Relaxed structures: Rb4GeS4

One point defect at a time was put into Rb4GeS4: S vacancy; Ge vacancy. The perfect cell has 36 atoms. Its lattice was held, and the atoms relaxed.

A neutral S vacancy in Rb4GeS4 (P-43m), 36-atom cell, relaxed in PBEsol (Quantum ESPRESSO):
{"group": "R3m", "cell": {"a": 18.558, "c": 11.365}, "sites": [["Ge", "3a", 0, 0, 0.5081], ["Ge", "9b", 0.0042, 0.5021, 0.4988], ["Rb", "3a", 0, 0, 0.2201], ["Rb", "9b", 0.0048, 0.5024, 0.212], ["Rb", "9b", 0.0736, 0.1472, 0.9532], ["Rb", "9b", 0.1903, 0.0952, 0.5765], ["Rb", "18c", 0.0228, 0.2628, 0.2626], ["S", "9b", 0.0676, 0.1352, 0.4228], ["S", "9b", 0.1667, 0.3334, 0.031], ["S", "9b", 0.2064, 0.1032, 0.0984], ["S", "18c", 0.0322, 0.2605, 0.7699]]}

A neutral Ge vacancy in Rb4GeS4 (P-43m), 36-atom cell, spin-polarized, relaxed in PBEsol (Quantum ESPRESSO):
{"group": "I-43m", "cell": {"a": 13.123}, "sites": [["Ge", "6b", 0, 0, 0.5], ["Rb", "8c", 0.1148, 0.1148, 0.8852], ["Rb", "24g", 0.1252, 0.3453, 0.6547], ["S", "8c", 0.1325, 0.1325, 0.1325], ["S", "24g", 0.095, 0.095, 0.6046]]}
